Relaxed structures from a DFT study of an adlayer of NH2 on Si-terminated Mo5Si3(110)

They can include metastable forms and reference structures, such as a clean host or a free molecule. Learned potentials proposed many of the starting structures, and made any amorphous part.

A slab (H28Mo30N14Si24), relaxed in rev-vdW-DF2 with the first 21 atoms held:
96
Lattice="10.0396 0 0 -0.743 10.012 0 0 0 22.5" pbc="T T F"
Si 9.141 0.834 6
Si 7.344 2.503 6
Si 5.547 4.172 6
Si 3.75 5.84 6
Si 1.953 7.509 6
Si 0.156 9.178 6
Mo 6.842 0.161 7.01
Mo 1.4 1.508 7.01
Mo 3.248 3.498 7.01
Mo 7.846 4.845 7.01
Mo -0.346 6.835 7.01
Mo 4.251 8.183 7.01
Si 4.121 0.834 7.129
Si 0.527 4.172 7.129
Si 6.973 7.509 7.129
Mo 8.93 2.409 8.058
Mo 5.758 2.597 8.058
Mo 5.335 5.746 8.058
Mo 2.164 5.935 8.058
Mo 1.741 9.083 8.058
Mo 8.61 9.272 8.058
Si 0.774 0.813 9.344
Si 0.261 7.518 9.331
Si 7.455 0.871 9.443
Mo 3.231 1.637 9.369
Mo 1.424 3.345 9.41
Si 3.892 4.161 9.366
Mo 7.868 6.677 9.391
Si 3.614 7.483 9.402
Mo 4.274 10.006 9.397
Si 7.213 4.209 9.481
Mo -0.356 4.967 9.53
Mo 6.081 8.335 9.479
Mo 9.006 2.517 10.746
Mo 5.761 2.613 10.735
Mo 5.324 5.796 10.739
Mo 1.73 9.003 10.726
Mo 2.002 5.823 10.77
Mo 8.631 9.293 10.774
Si 4.143 0.777 11.642
Mo 1.473 1.398 11.647
Mo 3.334 3.346 11.709
Mo -0.457 6.866 11.721
Si 6.953 7.564 11.738
Mo 6.808 0.194 11.852
Mo 4.029 8.207 11.905
Si 0.744 3.983 12.018
Mo 7.645 5.056 12.066
Si 3.701 5.726 12.579
Si 9.091 0.998 12.707
Si 1.785 7.306 12.812
Si -0.062 9.049 13.044
Si 6.382 2.716 13.112
N 6.699 8.46 13.293
H 8.821 3.171 13.431
N 8.829 6.076 13.491
N 1.793 0.389 13.653
N 7.893 3.524 13.652
H 2.763 0.088 13.811
N 0.74 4.06 13.823
H 5.842 6.348 13.75
H 7.526 8.728 13.835
N 6.348 1.05 13.884
N 6.282 5.433 13.87
H 5.934 8.181 13.921
N 3.511 3.029 13.975
H 9.424 5.436 14.034
H 3.62 2.022 14.111
H 8.266 6.665 14.107
N 4.147 8.391 14.128
H 5.402 0.844 14.219
H 2.564 3.284 14.301
H 1.047 4.891 14.344
H 1.41 0.922 14.446
H 0.46 3.262 14.399
Si 5.007 4.037 14.432
N 9.261 1.304 14.501
N 3.836 5.474 14.454
H 4.628 9.227 14.461
H 7.035 0.825 14.61
H 7.913 3.953 14.582
N 1.577 6.9 14.58
H 3.246 8.428 14.606
H 6.885 5.546 14.699
H 2.898 5.32 14.842
H 4.184 6.388 14.808
N 9.359 8.749 14.779
H 8.595 1.944 14.93
H 0.675 7.261 14.894
H 9.309 0.428 15.034
H 8.938 7.875 15.089
H 2.266 7.205 15.271
H -0.074 9.099 15.524
N 5.422 3.889 16.149
H 5.639 2.952 16.486
H 4.851 4.366 16.85

A slab (H28Mo30N14Si24), relaxed in rev-vdW-DF2 with the first 21 atoms held:
96
Lattice="10.0396 0 0 -0.743 10.012 0 0 0 22.5" pbc="T T F"
Si 9.141 0.834 6
Si 7.344 2.503 6
Si 5.547 4.172 6
Si 3.75 5.84 6
Si 1.953 7.509 6
Si 0.156 9.178 6
Mo 6.842 0.161 7.01
Mo 1.4 1.508 7.01
Mo 3.248 3.498 7.01
Mo 7.846 4.845 7.01
Mo -0.346 6.835 7.01
Mo 4.251 8.183 7.01
Si 4.121 0.834 7.129
Si 0.527 4.172 7.129
Si 6.973 7.509 7.129
Mo 8.93 2.409 8.058
Mo 5.758 2.597 8.058
Mo 5.335 5.746 8.058
Mo 2.164 5.935 8.058
Mo 1.741 9.083 8.058
Mo 8.61 9.272 8.058
Si 3.892 4.16 9.331
Si 0.24 7.524 9.344
Mo 5.046 0.002 9.382
Si 0.791 0.822 9.408
Si 7.482 0.853 9.444
Mo 3.238 1.651 9.384
Mo 1.403 3.334 9.444
Mo 7.859 6.674 9.376
Si 3.602 7.49 9.401
Mo 6.067 8.313 9.408
Si 7.201 4.191 9.46
Mo 9.658 4.972 9.465
Mo 5.257 5.759 10.732
Mo 1.732 9.006 10.703
Mo 5.774 2.655 10.846
Mo 2.015 5.825 10.755
Mo 8.639 9.336 10.807
Mo 8.952 2.501 10.854
Si 4.221 0.742 11.605
Mo 3.296 3.441 11.695
Mo -0.476 6.834 11.727
Si 6.909 7.51 11.657
Mo 6.819 0.038 11.81
Mo 1.626 1.411 11.851
Si 0.525 4.128 11.942
Mo 3.968 8.147 11.901
Mo 7.736 4.984 12.064
Si 3.584 5.713 12.749
Si 9.345 1.009 12.785
Si 7.287 2.373 12.783
Si 1.723 7.282 12.821
Si -0.252 8.864 13.127
Si 5.217 3.798 13.173
N 6.611 8.356 13.235
N 2.644 2.446 13.435
H 5.688 6.182 13.423
N 8.696 6.156 13.514
N 1.773 0.008 13.646
N 6.186 5.303 13.588
H 1.994 9.674 13.742
N 6.592 1.026 13.803
N 0.545 4.169 13.768
H 5.752 8.195 13.809
H 7.394 8.663 13.824
N 7.982 3.588 13.869
H 3.372 1.951 13.959
H 9.014 3.759 13.962
H 8.016 6.745 13.996
N 4.062 8.574 14.028
H 2.19 3.072 14.099
H 5.652 1.247 14.152
H 0.997 4.975 14.225
H 9.29 5.657 14.182
H 0.654 3.297 14.289
H 4.295 9.527 14.311
H 1.502 0.595 14.444
H 7.159 0.615 14.55
N 9.43 1.277 14.585
H 6.533 5.341 14.556
N 3.705 5.52 14.557
N 1.448 6.967 14.587
H 7.51 3.918 14.713
H 3.333 8.259 14.666
N 5.056 3.027 14.823
N 9.107 8.626 14.844
H 8.898 2.083 14.913
H 0.611 7.437 14.935
H 2.818 5.255 14.987
H 4.053 6.362 15.031
H 9.176 0.454 15.136
H 8.789 7.728 15.204
H 5.909 2.826 15.347
H 2.187 7.085 15.279
H 4.504 3.7 15.368
H -0.403 9.098 15.579

A slab (H30Mo30N15Si24), relaxed in rev-vdW-DF2 with the first 21 atoms held:
99
Lattice="10.0396 0 0 -0.743 10.012 0 0 0 22.5" pbc="T T F"
Si 9.141 0.834 6
Si 7.344 2.503 6
Si 5.547 4.172 6
Si 3.75 5.84 6
Si 1.953 7.509 6
Si 0.156 9.178 6
Mo 6.842 0.161 7.01
Mo 1.4 1.508 7.01
Mo 3.248 3.498 7.01
Mo 7.846 4.845 7.01
Mo -0.346 6.835 7.01
Mo 4.251 8.183 7.01
Si 4.121 0.834 7.129
Si 0.527 4.172 7.129
Si 6.973 7.509 7.129
Mo 8.93 2.409 8.058
Mo 5.758 2.597 8.058
Mo 5.335 5.746 8.058
Mo 2.164 5.935 8.058
Mo 1.741 9.083 8.058
Mo 8.61 9.272 8.058
Mo 4.982 0.032 9.431
Si 7.489 0.826 9.382
Si 0.749 0.856 9.396
Mo 3.179 1.675 9.362
Mo 1.389 3.388 9.422
Si 3.881 4.195 9.381
Si 7.235 4.171 9.404
Mo -0.367 5.05 9.377
Si 0.287 7.533 9.393
Si 3.612 7.51 9.391
Mo 6.045 8.339 9.375
Mo 7.819 6.672 9.477
Mo 5.737 2.584 10.693
Mo 2.261 5.941 10.829
Mo 8.679 9.275 10.798
Mo 8.926 2.383 10.855
Mo 5.403 5.674 10.874
Mo 1.748 9.039 10.858
Mo 6.912 0.079 11.718
Si 4.087 0.867 11.677
Mo 1.495 1.567 11.739
Mo 3.341 3.459 11.715
Si 0.493 4.248 11.685
Mo -0.357 6.819 11.723
Si 6.969 7.526 11.703
Mo 4.338 8.152 11.741
Mo 7.914 4.584 11.973
Si 7.098 2.377 12.778
Si 9.113 0.9 12.957
Si 3.762 5.923 13.009
Si 1.959 7.627 12.994
Si 0.204 9.351 13.007
N 4.92 0.112 13.134
N 1.336 3.466 13.121
Si 5.671 4.388 13.158
N 7.905 7.066 13.193
N 4.328 3.195 13.669
H 2.066 3.95 13.668
H 0.885 5.521 13.735
H 7.85 6.149 13.687
N 0.654 6.509 13.666
N 4.812 7.302 13.717
N 7.078 9.781 13.728
N 1.95 0.725 13.752
H 5.537 0.68 13.752
H 0.792 2.874 13.786
H 8.466 7.687 13.82
H 3.689 9.446 13.758
H 2.957 0.673 13.892
H 4.64 2.263 13.938
H 5.792 7.077 13.884
H 7.247 8.786 13.854
N 8.533 4.523 14.006
H 3.784 3.614 14.442
H 9.477 4.683 14.353
H 7.214 0.103 14.481
H 1.482 1.255 14.497
N 9.574 1.789 14.506
H 9.137 2.726 14.534
H 0.083 6.827 14.459
H 4.407 7.834 14.497
N 6.675 2.043 14.553
N 3.117 5.407 14.714
N 2.488 8.321 14.67
N -0.473 8.775 14.677
H 7.919 4.258 14.778
N 5.968 4.814 14.928
H 2.16 5.676 14.935
H 6.36 2.903 15.026
H 1.992 9.152 14.987
H 7.503 1.758 15.077
H 8.824 9.363 15.054
H 6.529 5.626 15.188
H 9.458 1.329 15.412
H 2.483 7.637 15.43
H 0.248 8.69 15.395
H 3.702 5.809 15.451
H 5.171 4.747 15.558

A slab (H30Mo30N15Si24), relaxed in rev-vdW-DF2 with the first 21 atoms held:
99
Lattice="10.0396 0 0 -0.743 10.012 0 0 0 22.5" pbc="T T F"
Si 9.141 0.834 6
Si 7.344 2.503 6
Si 5.547 4.172 6
Si 3.75 5.84 6
Si 1.953 7.509 6
Si 0.156 9.178 6
Mo 6.842 0.161 7.01
Mo 1.4 1.508 7.01
Mo 3.248 3.498 7.01
Mo 7.846 4.845 7.01
Mo -0.346 6.835 7.01
Mo 4.251 8.183 7.01
Si 4.121 0.834 7.129
Si 0.527 4.172 7.129
Si 6.973 7.509 7.129
Mo 8.93 2.409 8.058
Mo 5.758 2.597 8.058
Mo 5.335 5.746 8.058
Mo 2.164 5.935 8.058
Mo 1.741 9.083 8.058
Mo 8.61 9.272 8.058
Mo 1.399 3.364 9.325
Mo 9.641 5.017 9.346
Mo 4.987 0.05 9.44
Si 0.769 0.822 9.416
Si 7.476 0.838 9.39
Mo 3.204 1.71 9.398
Si 3.865 4.192 9.412
Si 7.208 4.171 9.388
Si 0.273 7.497 9.427
Si 3.615 7.497 9.393
Mo 6.056 8.374 9.37
Mo 7.855 6.722 9.471
Mo 1.726 9.116 10.707
Mo 8.959 2.313 10.809
Mo 5.782 2.608 10.803
Mo 5.339 5.7 10.817
Mo 2.228 5.904 10.881
Mo 8.681 9.225 10.865
Si 0.489 4.181 11.5
Si 4.042 0.903 11.701
Mo 7.891 4.791 11.728
Si 6.94 7.535 11.684
Mo 4.335 8.169 11.72
Mo 6.882 0.12 11.76
Mo 1.381 1.574 11.865
Mo 3.169 3.447 11.853
Mo -0.157 6.711 11.967
Si 2.018 7.717 12.755
Si 9.067 0.794 13.05
Si 7.247 2.482 12.986
Si 5.601 4.328 12.975
Si 3.737 5.922 13.018
N 7.715 6.691 13.105
Si -0.08 8.948 13.096
N 4.864 0.129 13.158
N 1.771 2.989 13.423
N 1.732 0.33 13.65
N 8.365 3.782 13.627
N 4.358 3.19 13.671
H 9.359 3.576 13.68
H 1.208 3.799 13.738
N 4.759 7.319 13.739
H 8.333 7.276 13.709
N 6.975 9.705 13.746
H 2.712 0.146 13.847
H 5.505 0.654 13.786
H 4.542 2.203 13.819
H 7.209 6.07 13.798
H 3.613 9.464 13.761
H 5.758 7.196 13.891
N 0.264 5.737 13.979
H 7.327 8.79 14.029
H 2.199 2.583 14.266
H 7.169 0.112 14.507
H 1.277 0.758 14.473
H 3.849 3.644 14.45
H 8.063 4.293 14.461
H 9.414 5.638 14.478
H 4.359 7.878 14.498
N 2.313 8.149 14.544
N 3.124 5.369 14.64
H 0.814 6.371 14.568
N 6.607 1.989 14.707
N 6.151 5.014 14.666
H 2.126 5.144 14.695
N 9.518 1.332 14.757
N 9.316 8.465 14.759
H -0.163 2.268 14.942
H 1.504 8.556 15.018
H 5.823 2.509 15.093
H 5.441 5.596 15.109
H 2.586 7.323 15.079
H -0.33 7.628 15.189
H 6.349 4.262 15.33
H 7.373 2.049 15.381
H 8.939 1.015 15.535
H 3.469 5.764 15.517
H 9.196 9.2 15.459

A slab (H30Mo30N15Si24), relaxed in rev-vdW-DF2 with the first 21 atoms held:
99
Lattice="10.0396 0 0 -0.743 10.012 0 0 0 22.5" pbc="T T F"
Si 9.141 0.834 6
Si 7.344 2.503 6
Si 5.547 4.172 6
Si 3.75 5.84 6
Si 1.953 7.509 6
Si 0.156 9.178 6
Mo 6.842 0.161 7.01
Mo 1.4 1.508 7.01
Mo 3.248 3.498 7.01
Mo 7.846 4.845 7.01
Mo -0.346 6.835 7.01
Mo 4.251 8.183 7.01
Si 4.121 0.834 7.129
Si 0.527 4.172 7.129
Si 6.973 7.509 7.129
Mo 8.93 2.409 8.058
Mo 5.758 2.597 8.058
Mo 5.335 5.746 8.058
Mo 2.164 5.935 8.058
Mo 1.741 9.083 8.058
Mo 8.61 9.272 8.058
Mo 4.996 0.054 9.433
Si 0.758 0.832 9.411
Si 7.49 0.853 9.409
Mo 3.194 1.696 9.401
Mo 1.391 3.359 9.367
Si 3.866 4.164 9.411
Si 7.206 4.158 9.373
Mo 9.655 4.989 9.396
Mo 7.841 6.703 9.444
Si 0.261 7.504 9.381
Si 3.626 7.512 9.374
Mo 6.06 8.373 9.364
Mo 1.709 9.107 10.686
Mo 5.775 2.596 10.801
Mo 5.318 5.695 10.793
Mo 2.259 5.91 10.817
Mo 8.634 9.263 10.843
Mo 9.007 2.354 10.85
Si 4.043 0.87 11.702
Si 0.519 4.258 11.692
Mo 7.818 4.762 11.703
Si 6.94 7.501 11.67
Mo 4.325 8.154 11.713
Mo 6.878 0.076 11.77
Mo -0.239 6.781 11.765
Mo 1.389 1.538 11.885
Mo 3.174 3.425 11.893
Si 1.978 7.674 12.702
Si 7.174 2.398 12.98
Si 5.597 4.34 12.973
Si 3.67 5.83 13.011
Si 9.042 0.744 13.066
N 7.762 6.647 13.074
Si -0.111 8.899 13.061
N 4.833 0.063 13.167
N 0.364 5.293 13.363
N 1.876 2.829 13.491
N 1.704 0.238 13.646
N 8.294 3.69 13.615
N 4.415 3.146 13.68
H 9.254 3.357 13.654
N 4.669 7.245 13.715
H 8.365 7.216 13.731
H 2.691 0.068 13.824
H 5.481 0.572 13.806
H 4.652 2.164 13.785
H 7.242 6.028 13.758
H 3.572 9.401 13.762
N 6.969 9.621 13.77
H 1.2 3.501 13.868
H 1.217 5.558 13.864
H 5.662 7.11 13.893
H 9.636 5.208 14.032
H 7.271 8.674 13.995
H 2.327 2.35 14.28
H 1.25 0.659 14.475
H 3.969 3.495 14.534
H 8.037 4.171 14.485
H 4.23 7.783 14.473
N 2.25 8.035 14.507
H 6.397 10 14.533
N 6.562 1.89 14.719
N 6.152 5.015 14.672
N 3.033 5.4 14.715
N 9.324 8.257 14.705
N 9.501 1.246 14.787
H 2.532 4.528 14.879
H 9.872 2.164 15.028
H 2.359 7.139 15.001
H 1.498 8.542 14.967
H 5.459 5.608 15.127
H -0.14 7.504 15.09
H 5.882 2.493 15.177
H 7.383 1.857 15.33
H 6.362 4.269 15.341
H 9.124 8.932 15.448
H 3.584 5.632 15.544
H 8.98 0.859 15.575

A slab (H30Mo30N15Si24), relaxed in rev-vdW-DF2 with the first 21 atoms held:
99
Lattice="10.0396 0 0 -0.743 10.012 0 0 0 22.5" pbc="T T F"
Si 9.141 0.834 6
Si 7.344 2.503 6
Si 5.547 4.172 6
Si 3.75 5.84 6
Si 1.953 7.509 6
Si 0.156 9.178 6
Mo 6.842 0.161 7.01
Mo 1.4 1.508 7.01
Mo 3.248 3.498 7.01
Mo 7.846 4.845 7.01
Mo -0.346 6.835 7.01
Mo 4.251 8.183 7.01
Si 4.121 0.834 7.129
Si 0.527 4.172 7.129
Si 6.973 7.509 7.129
Mo 8.93 2.409 8.058
Mo 5.758 2.597 8.058
Mo 5.335 5.746 8.058
Mo 2.164 5.935 8.058
Mo 1.741 9.083 8.058
Mo 8.61 9.272 8.058
Si 7.238 4.184 9.338
Mo 4.999 0.036 9.421
Si 0.78 0.838 9.384
Si 7.504 0.821 9.369
Mo 3.199 1.687 9.353
Si 3.879 4.202 9.371
Mo 7.827 6.69 9.445
Si 0.274 7.547 9.377
Si 3.591 7.496 9.42
Mo 6.034 8.331 9.364
Mo 1.401 3.396 9.477
Mo -0.336 5.036 9.483
Mo 5.768 2.619 10.667
Mo 9.035 2.385 10.818
Mo 5.34 5.714 10.849
Mo 1.736 9.035 10.833
Mo 8.665 9.306 10.801
Mo 2.179 5.879 10.867
Mo 6.977 0.123 11.711
Si 4.108 0.86 11.653
Mo 1.536 1.517 11.741
Mo 3.385 3.441 11.7
Mo 7.711 4.655 11.743
Mo -0.374 6.903 11.719
Si 6.974 7.559 11.671
Mo 4.349 8.201 11.758
Si 0.367 4.219 11.968
Si 7.205 2.441 12.717
Si 9.192 0.938 12.977
Si 3.781 5.941 13.007
Si 2.005 7.678 12.994
Si 0.163 9.3 13.03
N 4.877 0.065 13.137
N 1.515 3.336 13.115
Si 5.711 4.437 13.212
N 7.878 6.989 13.183
N 9.142 4.416 13.427
H 5.705 0.507 13.562
H 7.583 6.09 13.594
N 1.996 0.639 13.738
N 4.433 3.194 13.666
H 2.168 3.928 13.667
N 0.719 6.577 13.682
N 4.835 7.329 13.725
H 2.998 0.498 13.825
H 4.715 2.229 13.823
H 0.961 2.81 13.838
H 0.996 5.609 13.816
H 5.832 7.159 13.838
N 7.088 9.86 13.753
H 8.395 7.545 13.905
H 7.247 8.869 13.922
H 3.668 9.483 13.871
H 9.142 3.572 14.005
H 9.223 5.204 14.071
H 3.842 3.53 14.443
H 1.682 1.238 14.504
N 7.06 2.354 14.544
H 0.184 6.923 14.491
H 4.466 7.871 14.513
H 7.421 0.279 14.587
N 9.696 1.725 14.607
N 3.148 5.353 14.687
N 2.553 8.367 14.707
N -0.512 8.726 14.729
H 6.269 1.848 14.949
H 7.049 3.298 14.967
N 6.131 4.918 14.957
H 2.286 5.772 15.032
H 8.803 1.991 15.054
H 1.93 9.062 15.114
H 8.782 9.316 15.097
H 0.086 1.053 15.248
H 6.354 5.881 15.206
H 3.864 5.51 15.402
H 2.689 7.63 15.403
H 0.197 8.655 15.463
H 5.541 4.536 15.701

A slab (H32Mo30N16Si24), relaxed in rev-vdW-DF2 with the first 21 atoms held:
102
Lattice="10.0396 0 0 -0.743 10.012 0 0 0 22.5" pbc="T T F"
Si 9.141 0.834 6
Si 7.344 2.503 6
Si 5.547 4.172 6
Si 3.75 5.84 6
Si 1.953 7.509 6
Si 0.156 9.178 6
Mo 6.842 0.161 7.01
Mo 1.4 1.508 7.01
Mo 3.248 3.498 7.01
Mo 7.846 4.845 7.01
Mo -0.346 6.835 7.01
Mo 4.251 8.183 7.01
Si 4.121 0.834 7.129
Si 0.527 4.172 7.129
Si 6.973 7.509 7.129
Mo 8.93 2.409 8.058
Mo 5.758 2.597 8.058
Mo 5.335 5.746 8.058
Mo 2.164 5.935 8.058
Mo 1.741 9.083 8.058
Mo 8.61 9.272 8.058
Mo 9.653 5.006 9.339
Si 0.747 0.819 9.402
Si 7.464 0.85 9.398
Mo 3.194 1.678 9.379
Mo 1.409 3.352 9.351
Si 3.871 4.146 9.444
Si 7.219 4.178 9.405
Si 0.248 7.52 9.396
Si 3.651 7.51 9.351
Mo 6.087 8.381 9.367
Mo 4.982 0.019 9.47
Mo 7.845 6.689 9.491
Mo 2.226 5.904 10.692
Mo 1.736 9.118 10.692
Mo 8.962 2.301 10.804
Mo 5.746 2.656 10.756
Mo 5.273 5.734 10.804
Mo 8.673 9.22 10.862
Si 0.467 4.17 11.522
Si 4.032 0.972 11.692
Si 6.946 7.535 11.696
Mo 4.351 8.049 11.74
Mo 6.821 0.154 11.76
Mo 7.714 4.786 11.832
Mo 1.412 1.526 11.853
Mo -0.018 6.744 11.896
Mo 3.098 3.55 12.029
Si 2.134 7.683 12.748
Si 7.262 2.529 12.926
Si 9.061 0.807 13.015
N 4.89 0.314 13.147
Si -0.154 8.861 13.117
N 7.601 6.66 13.163
Si 5.706 4.631 13.361
N 1.908 2.675 13.534
H 9.437 3.479 13.512
H 8.536 6.949 13.494
N 1.679 0.195 13.584
N 8.462 3.754 13.634
N 2.696 5.055 13.61
H 1.68 5.438 13.646
H 3.634 9.567 13.62
H 4.85 2.341 13.677
N 4.501 3.293 13.677
N 6.978 9.734 13.718
Si 4.077 6.188 13.804
H 5.422 0.837 13.88
N 0.226 5.978 13.918
N 4.945 7.757 13.925
H 7.342 8.803 13.918
H 1.883 9.944 13.864
H 1.236 3.308 13.972
H 7.142 6.266 14.023
H 5.947 7.677 14.086
H 9.597 5.278 14.223
H 2.402 2.185 14.291
H 1.218 0.667 14.383
H 7.157 0.066 14.503
H 2.688 4.494 14.474
N 2.269 8.16 14.514
H 4.049 3.416 14.596
H 8.288 4.16 14.556
H 4.549 8.412 14.605
N 6.622 2.02 14.653
H 0.382 6.63 14.689
N 9.546 1.324 14.752
N -0.585 8.519 14.879
H 9.758 2.295 14.975
H 1.353 8.299 14.974
H 6.109 2.752 15.145
N 6.402 4.992 15.076
H 2.781 7.515 15.132
H 7.464 1.867 15.214
H 8.797 7.799 15.178
H 8.993 0.93 15.514
H 9.325 9.351 15.454
H 7.006 4.355 15.601
H 5.629 5.26 15.697
N 3.863 6.103 15.658
H 3.091 5.641 16.136
H 4.34 6.739 16.299

A slab (H32Mo30N16Si24), relaxed in rev-vdW-DF2 with the first 21 atoms held:
102
Lattice="10.0396 0 0 -0.743 10.012 0 0 0 22.5" pbc="T T F"
Si 9.141 0.834 6
Si 7.344 2.503 6
Si 5.547 4.172 6
Si 3.75 5.84 6
Si 1.953 7.509 6
Si 0.156 9.178 6
Mo 6.842 0.161 7.01
Mo 1.4 1.508 7.01
Mo 3.248 3.498 7.01
Mo 7.846 4.845 7.01
Mo -0.346 6.835 7.01
Mo 4.251 8.183 7.01
Si 4.121 0.834 7.129
Si 0.527 4.172 7.129
Si 6.973 7.509 7.129
Mo 8.93 2.409 8.058
Mo 5.758 2.597 8.058
Mo 5.335 5.746 8.058
Mo 2.164 5.935 8.058
Mo 1.741 9.083 8.058
Mo 8.61 9.272 8.058
Mo 1.413 3.353 9.349
Mo 9.653 5.002 9.344
Si 3.655 7.508 9.348
Si 0.748 0.822 9.396
Si 7.465 0.854 9.399
Mo 3.2 1.682 9.379
Si 3.881 4.149 9.442
Si 7.221 4.178 9.405
Si 0.239 7.522 9.397
Mo 6.089 8.384 9.371
Mo 4.982 0.017 9.472
Mo 7.839 6.682 9.493
Mo 2.215 5.901 10.675
Mo 1.742 9.124 10.685
Mo 8.972 2.294 10.811
Mo 5.763 2.66 10.753
Mo 5.258 5.742 10.822
Mo 8.682 9.226 10.867
Si 0.467 4.163 11.529
Si 4.051 0.991 11.694
Si 6.978 7.555 11.701
Mo 6.808 0.138 11.754
Mo 1.447 1.532 11.832
Mo 7.686 4.791 11.847
Mo 4.326 8.035 11.751
Mo -0.014 6.733 11.885
Mo 3.155 3.539 12.017
Si 2.109 7.708 12.76
Si 7.277 2.522 12.921
Si 9.054 0.802 12.994
N 4.901 0.364 13.148
Si -0.178 8.851 13.119
N 7.481 6.638 13.186
H 1.811 5.516 13.311
Si 5.756 4.657 13.414
N 1.983 2.648 13.523
H 9.441 3.493 13.485
N 2.718 5.081 13.547
N 1.672 0.185 13.56
N 8.462 3.752 13.633
H 3.673 9.594 13.599
N 4.523 3.356 13.73
H 8.409 6.666 13.668
N 6.959 9.719 13.703
Si 4.125 6.218 13.761
H 1.879 9.954 13.843
H 5.408 0.908 13.886
H 4.907 2.424 13.861
H 6.779 6.537 13.926
H 1.268 3.215 13.984
N -0.006 6.057 13.98
N 4.884 7.838 13.963
H 7.476 8.889 14.033
H 5.874 8.03 14.084
H -0.01 5.059 14.178
H 1.202 0.685 14.342
H 2.482 2.138 14.261
H 2.533 4.569 14.418
H 7.145 0.075 14.479
N 2.208 8.128 14.55
N 6.635 2.03 14.626
H 4.034 3.545 14.617
H 8.265 4.099 14.575
H 0.678 6.484 14.609
H 4.358 8.412 14.63
N 9.573 1.317 14.721
N 9.251 8.531 14.812
H 9.565 2.306 14.961
H 1.312 8.35 14.998
H 7.469 1.69 15.112
H 6.426 2.903 15.143
H 9.253 7.566 15.142
N 6.407 4.776 15.18
H 2.69 7.449 15.164
H 7.216 5.368 15.386
H 9.112 0.8 15.472
N 3.847 6.108 15.604
H -0.583 9.192 15.558
H 5.643 5.097 15.781
H 3.199 5.494 16.098
H 4.401 6.647 16.27

A slab (H32Mo30N16Si24), relaxed in rev-vdW-DF2 with the first 21 atoms held:
102
Lattice="10.0396 0 0 -0.743 10.012 0 0 0 22.5" pbc="T T F"
Si 9.141 0.834 6
Si 7.344 2.503 6
Si 5.547 4.172 6
Si 3.75 5.84 6
Si 1.953 7.509 6
Si 0.156 9.178 6
Mo 6.842 0.161 7.01
Mo 1.4 1.508 7.01
Mo 3.248 3.498 7.01
Mo 7.846 4.845 7.01
Mo -0.346 6.835 7.01
Mo 4.251 8.183 7.01
Si 4.121 0.834 7.129
Si 0.527 4.172 7.129
Si 6.973 7.509 7.129
Mo 8.93 2.409 8.058
Mo 5.758 2.597 8.058
Mo 5.335 5.746 8.058
Mo 2.164 5.935 8.058
Mo 1.741 9.083 8.058
Mo 8.61 9.272 8.058
Mo 6.088 8.373 9.348
Si 0.766 0.832 9.399
Si 7.451 0.83 9.36
Mo 3.206 1.688 9.383
Mo 1.407 3.353 9.373
Si 3.852 4.181 9.437
Si 7.207 4.202 9.387
Mo 9.667 4.994 9.405
Si 0.267 7.505 9.425
Si 3.645 7.492 9.358
Mo 4.973 0.006 9.465
Mo 7.856 6.699 9.455
Mo 5.71 2.654 10.673
Mo 2.209 5.888 10.735
Mo 1.772 9.129 10.699
Mo 8.927 2.25 10.757
Mo 5.28 5.753 10.819
Mo 8.719 9.24 10.836
Si 0.451 4.136 11.638
Si 6.971 7.559 11.649
Mo 6.863 0.12 11.714
Si 4.088 0.973 11.705
Mo 4.385 8.052 11.74
Mo 7.858 4.787 11.775
Mo 1.494 1.527 11.85
Mo 3.191 3.574 12.002
Mo 0 6.935 12.001
Si 7.196 2.537 12.662
Si 2.184 7.778 12.801
Si 9.168 0.944 12.982
N 7.787 6.72 13.038
N 4.981 0.37 13.167
N 9.513 4.125 13.176
Si -0.102 9.012 13.202
Si 5.88 4.668 13.303
H 1.898 5.585 13.338
H 8.538 7.323 13.443
N 1.996 2.737 13.497
N 1.813 0.28 13.631
H 9.354 3.222 13.618
N 2.797 5.129 13.552
N 4.609 3.388 13.69
Si 4.236 6.231 13.731
H 3.777 9.618 13.681
N 7.066 9.909 13.684
H 4.915 2.423 13.777
H 2.772 0.023 13.859
H 5.516 0.934 13.854
H 1.292 3.367 13.891
H -0.148 4.867 13.861
H 7.365 6.29 13.912
N 5.094 7.805 13.911
H 6.104 7.765 14.041
H 7.488 9.049 14.053
N 0.228 6.229 14.246
H 2.51 2.298 14.272
H 7.252 0.336 14.427
H 1.403 0.762 14.442
H 2.609 4.624 14.427
N 6.883 2.236 14.473
H 4.154 3.606 14.59
N 2.402 8.252 14.581
H 4.692 8.425 14.62
N 9.598 1.551 14.73
H 9.391 6.308 14.774
H 0.951 6.671 14.816
H 7.804 2.148 14.918
N 6.714 5.067 14.914
N 9.261 8.724 14.895
H 0.221 2.271 15.008
H 6.435 3.014 14.955
H 1.561 8.544 15.085
H 7.587 4.59 15.153
H 2.894 7.565 15.181
H -0.418 7.925 15.408
H 9.238 9.537 15.508
H 9.159 1.151 15.561
N 4.022 6.133 15.571
H 6.138 5.237 15.739
H 3.439 5.473 16.085
H 4.674 6.596 16.203
